Relaxed surfaces of YLu3C3 (R3c)

Miller indices refer to the conventional cell with roughly a = 10.9 Å, c = 6.7 Å. A slab's termination, or an adsorbate's site, needn't be the most stable one. Unless it was free, the lattice is the bulk crystal's, which may come from another functional.

A (32-51) slab (30 C, 30 Lu and 10 Y atoms), relaxed in r2SCAN with the first 28 atoms held:
70
Lattice="6.6726 0 0 2.0216 16.4086 0 0 0 26.1932" pbc="T T F"
C 5.003 2.954 11.096
C 4.813 6.54 11.545
Y 7.833 10.429 11.506
Lu 3.494 1.196 11.616
Lu 4.426 9.41 11.67
Lu 5.497 12.657 11.769
C 8.028 16.18 12.126
C 1.667 2.535 12.283
Lu 3.758 4.542 12.273
C 4.794 14.871 12.257
Lu 7.094 4.51 12.364
Y 2.232 13.347 12.536
C 3.722 11.44 12.681
Lu 2.3 7.329 12.836
C 7.146 8.79 13.156
C 6.956 12.377 13.604
Y 3.303 16.265 13.566
Lu 5.637 7.033 13.675
Lu 6.569 15.247 13.73
Lu 5.619 2.085 13.829
C 1.477 5.608 14.185
C 4.915 4.299 14.316
C 3.81 8.371 14.343
Lu 5.901 10.379 14.333
Lu 2.564 10.347 14.424
Y 2.353 2.775 14.596
C 3.844 0.868 14.74
Lu 4.444 13.166 14.895
Lu 1.242 0.948 7.765
Y 4.819 1.473 8.421
C 0.353 2.806 8.595
Lu 6.67 11.988 8.816
C 8.364 16.254 8.866
Y 5.87 4.527 9.446
C 5.058 13.37 9.419
C 2.714 0.843 9.49
Lu 2.268 3.43 9.615
Lu 3.568 11.706 9.609
Lu 3.287 6.833 9.798
Lu 3.695 15.084 10.043
C 5.792 10.435 10.208
Lu 7.023 14.937 10.16
C 8.229 12.845 10.298
Y 6.862 7.674 10.455
C 1.505 5.548 10.561
C 2.449 8.716 10.607
Lu 6.842 1.447 10.76
C 2.694 14.79 15.347
Y 3.456 5.756 15.591
C 0.367 1.992 15.834
Lu 6.651 4.7 15.762
Lu 1.053 7.957 15.803
Lu 7.883 12.924 15.756
C 3.855 1.45 16.011
C 3.591 11.305 16.35
C 5.968 14.084 16.422
Lu 7.882 16.386 16.355
C 6.938 10.45 16.474
C 5.916 6.767 16.574
Y 4.585 8.747 16.626
Lu 4.534 15.855 16.609
Lu 4.711 2.833 17.498
C 3.016 4.464 17.621
C 2.559 7.921 17.564
Y 5.441 12.018 17.603
Lu 1.375 2.702 17.846
Lu 2.05 10.194 17.818
C 6.432 4.266 18.256
Lu 1.414 5.994 18.344
Lu 4.826 5.834 18.413

A (11-20) slab (12 C, 12 Lu and 4 Y atoms), relaxed in r2SCAN with the first 8 atoms held:
28
Lattice="6.5499 0 0 -2.1833 6.3053 0 0 0 26.2211" pbc="T T F"
C -1.615 4.811 11.78
C 4.935 1.172 12.34
Lu 0.855 6.076 12.617
Y -0.449 3.153 13.111
Y 2.826 3.153 13.111
Lu 4.13 6.076 13.604
C 1.66 1.172 13.881
C 1.66 4.811 14.441
Y 4.776 0.264 7.676
Lu 1.755 1.831 8.354
C -0.37 1.37 9.072
C 3.128 0.204 9.376
Lu -0.17 4.498 9.806
Lu 4.271 2.058 10.315
C 2.123 3.065 10.375
Lu 2.991 5.242 10.455
Lu 0.817 1.224 11.053
C 1.272 3.721 11.374
C 4.714 3.445 15.153
Lu 4.064 1.158 15.324
Lu -0.438 5.177 15.668
Lu 1.016 2.193 15.932
Lu 2.858 4.577 16.482
C 6.212 0.434 16.627
C 2.918 1.73 17.209
Lu 5.137 2.504 17.649
C 0.204 4.274 17.592
Y 1.783 0.077 18.381

A (13-41) slab (30 C, 30 Lu and 10 Y atoms), relaxed in r2SCAN with the first 22 atoms held:
70
Lattice="7.6697 0 0 -3.6233 12.0747 0 0 0 27.0873" pbc="T T F"
Lu -2.188 9.644 11.424
Lu -0.445 3.586 11.488
C 0.044 8.839 11.521
Lu 4.093 4.199 11.622
C -1.821 11.937 11.678
Y 2.336 9.338 12.132
C -0.905 5.631 12.52
Lu 2.122 1.841 12.926
Y 4.201 6.937 13.349
C -0.138 2.203 13.394
Lu 5.255 1.587 13.5
Lu -0.323 7.688 13.522
C 1.938 11.307 13.489
C -2.77 9.235 13.675
Lu 1.541 4.841 13.859
Lu -0.339 10.858 13.923
C 3.773 4.036 13.956
C 1.908 7.135 14.113
Lu 4.199 11.471 14.058
Y 6.065 4.536 14.567
C 2.824 0.828 14.955
Lu 2.228 9.113 15.361
Lu 2.274 11.639 8.104
Y 0.279 5.056 8.27
Lu -2.005 11.211 8.472
C 3.732 0.193 8.615
Lu 3.55 5.445 8.819
C 1.496 7.028 8.787
C -0.215 1.148 8.897
Lu 5.467 2.436 9.031
Lu 3.496 8.511 9.081
C -1.929 9.055 9.093
Lu 0.368 9.018 9.204
C 5.865 4.73 9.348
Y 2.038 1.954 9.502
C 2.616 10.411 9.992
C 2.049 4.316 10.084
Lu -1.622 6.766 10.478
Y 0.468 11.819 10.914
Lu 1.53 6.419 11.035
C 3.81 6.956 10.959
Lu 7.212 0.374 11.071
C 5.066 2.031 11.262
C 1.858 3.613 11.329
Y 0.258 2.158 15.813
C 0.032 9.655 15.853
Lu 3.361 2.836 15.951
Lu -2.166 8.859 15.983
C 1.166 4.379 16.085
C 5.659 6.454 16.102
Lu 1.597 12.039 16.276
Lu 3.345 6.079 16.398
C 3.832 11.271 16.352
Lu 0.311 6.566 16.553
C 5.598 2.286 16.891
Y -1.608 11.7 17.019
C 2.471 8.064 17.509
C 1.684 1.708 18.116
Lu 5.749 4.307 18.066
C -1.978 9.344 18.309
Y 0.36 9.475 18.282
Lu 3.489 9.991 18.301
Lu 1.442 4.006 18.378
C 3.572 5.074 18.486
C 1.486 11.653 18.563
Lu 7.028 1.137 18.653
Lu -2.115 7.161 18.679
C -0.014 6.05 18.767
Lu 3.932 1.537 18.919
Y 2.13 6.747 19.441

A (21-31) slab (24 C, 24 Lu and 8 Y atoms), relaxed in r2SCAN with the first 22 atoms held:
56
Lattice="6.6726 0 0 -0.1216 10.7708 0 0 0 27.1671" pbc="T T F"
C 5.003 1.166 11.409
C 1.579 3.858 11.45
Lu 3.372 10.113 11.583
Y 0.089 5.758 11.672
C 2.651 7.307 11.69
C 5.885 8.617 11.811
C 1.667 0.528 12.494
C 4.813 4.601 12.535
Lu 3.758 2.501 12.868
Lu 0.421 2.452 12.951
Lu 4.426 7.394 13.207
Y 1.16 8.425 13.241
Lu 5.497 10.562 13.926
Lu 2.3 5.128 13.953
C 0.474 6.501 14.547
C 3.722 9.193 14.587
Lu 5.637 4.677 14.721
Y 2.353 0.322 14.81
C 4.915 1.872 14.828
C 1.477 3.181 14.949
C 3.81 5.863 15.632
C 0.284 9.936 15.673
Lu 4.487 5.175 7.761
Lu 1.079 10.689 7.76
Y 4.756 0.432 8.52
Lu 1.401 4.674 8.54
C 2.873 6.409 8.62
C 6.159 9.446 8.657
C 0.343 1.7 8.817
C 3.584 3.433 8.874
C 6.033 5.727 9.391
C 2.565 10.193 9.432
Lu 4.838 7.849 9.625
Lu 1.508 7.979 9.559
Lu 2.275 1.991 10.071
Y 5.653 3.124 10.083
Lu 3.381 5.263 10.781
Lu 0.035 10.551 10.785
Lu 2.527 7.752 16.041
Lu 5.857 7.866 15.982
Lu 0.019 1.88 16.287
Y 3.427 3.06 16.333
Lu 0.987 5.123 16.955
Lu 4.334 10.424 17.015
C 2.742 1.262 17.811
C 6 3.549 17.804
Lu 1.16 10.072 17.923
Y 4.583 5.617 18.017
C 0.099 7.329 18.104
C 3.415 8.364 18.152
C 5.953 0.175 18.709
C 2.466 4.734 18.66
Lu 1.329 2.8 19.042
Lu 4.689 2.005 19.087
Lu 1.933 6.927 19.348
Y 5.295 8.739 19.484

A (10-10) slab (24 C, 24 Lu and 8 Y atoms), relaxed in r2SCAN with the first 22 atoms held:
56
Lattice="6.5499 0 0 0 10.9211 0 0 0 27.1054" pbc="T T F"
C 3.843 1.33 11.263
C 0.568 9.591 11.263
Lu 5.222 3.176 11.657
C 2.752 4.69 11.749
C 6.027 6.231 11.749
Lu 1.947 7.746 11.657
C 0.568 2.101 12.598
C 3.843 8.82 12.598
Y 1.735 0 12.921
Y 5.009 0 12.921
Lu 0.855 4.967 13.15
Lu 4.13 5.954 13.15
Lu 3.038 2.778 13.955
Lu 6.313 8.143 13.955
C 4.935 4.13 14.415
C 1.66 6.791 14.415
Lu 6.313 2.285 14.81
Lu 3.038 8.636 14.81
C 3.843 0.771 14.902
C 0.568 10.15 14.902
C 1.66 3.36 15.751
C 4.935 7.561 15.751
Lu 0.923 2.637 7.755
Lu 4.198 8.284 7.755
Lu 3.988 2.097 8.619
C 2.549 3.842 8.618
C 5.824 7.079 8.618
Lu 0.713 8.825 8.619
C 1.788 0.853 8.819
C 5.063 10.068 8.819
C 6.024 3.168 9.467
C 2.749 7.753 9.467
Y 0.661 5.45 9.571
Y 3.936 5.471 9.571
Lu 6.358 0.564 10.027
Lu 3.083 10.357 10.027
Lu 1.946 2.746 10.775
Lu 5.221 8.176 10.775
Y 2.881 5.442 16.021
Y 6.156 5.48 16.021
Lu 1.955 0.548 16.282
Lu 5.23 10.373 16.282
Lu 4.215 2.717 16.987
Lu 0.94 8.204 16.987
C 5.98 1.131 17.758
C 2.705 9.79 17.758
Lu 0.774 3.11 18.01
Lu 4.049 7.811 18.01
C 5.284 4.79 18.159
C 2.009 6.131 18.159
C 2.836 2.379 18.763
C 6.111 8.542 18.763
Y 4.047 0.448 19.157
Y 0.772 10.473 19.157
Lu 3.39 4.579 19.368
Lu 0.115 6.342 19.368

A (12-32) slab (30 C, 30 Lu and 10 Y atoms), relaxed in r2SCAN with the first 22 atoms held:
70
Lattice="7.6697 0 0 3.7291 12.1764 0 0 0 27.0052" pbc="T T F"
Lu 7.119 0.716 11.73
C 6.553 9.05 12.111
Lu 3.3 5.177 12.48
Lu 8.999 10.38 12.916
C 5.532 5.762 13.04
C 7.426 2.607 13.133
Y 7.824 4.996 13.229
Y 5.854 11.084 13.229
C 4.688 0.45 13.349
Lu 2.017 2.134 13.49
Lu 3.881 8.136 13.533
C 9.29 7.566 13.69
C 3.561 10.468 13.722
Lu 5.149 2.706 13.751
Lu 7.014 7.995 14.145
C 2.718 4.152 14.526
Lu 7.135 0.279 14.894
Lu 5.165 5.482 15.331
C 1.697 0.865 15.455
C 7.32 9.885 15.548
Y 3.989 0.099 15.644
Y 2.019 6.187 15.644
Lu 7.307 3.019 7.745
Y 3.81 2.601 8.088
Lu 5.269 8.416 8.143
C 1.737 3.787 8.259
Y 9.786 8.752 8.316
C 5.725 4.62 8.515
C 4.052 10.36 8.482
Lu 7.794 5.837 8.664
C 3.701 0.413 8.753
Lu 3.55 5.592 8.839
Lu 9.678 11.989 8.763
Lu 1.401 0.263 8.909
C 7.467 8.122 9.028
C 7.021 1.704 9.573
Lu 7.214 10.18 10.088
C 3.659 7.524 10.19
Lu 1.441 3.252 10.466
Y 5.923 3.747 10.726
C 9.357 10.698 10.68
Y 3.969 9.925 10.815
C 8.211 5.429 10.922
Lu 3.874 0.871 11.083
Lu 5.918 7.069 11.089
C 1.676 0.111 11.246
Lu 9.026 7.575 11.249
C 3.639 3.192 11.351
C 7.352 6.132 15.673
C 4.254 7.685 15.739
Lu 9.62 9.432 15.911
Lu 7.736 3.262 15.972
C 5.481 2.743 16.114
Lu 5.028 9.933 16.133
Lu 3.236 2.975 16.569
C 7.272 5.421 16.934
C 10.629 11.465 17.03
Lu 7.181 7.765 17.408
Lu 1.347 0.641 17.751
C 3.433 4.94 17.779
C 3.629 0.505 18.005
Y 5.887 1.201 18.055
Y 3.832 7.321 18.08
C 9.348 8.597 18.061
C 7.938 2.678 18.195
Lu 5.735 4.292 18.194
C 5.338 9.408 18.36
Lu 7.428 10.505 18.421
Lu 8.976 4.667 18.673
Lu 3.217 10.176 18.875
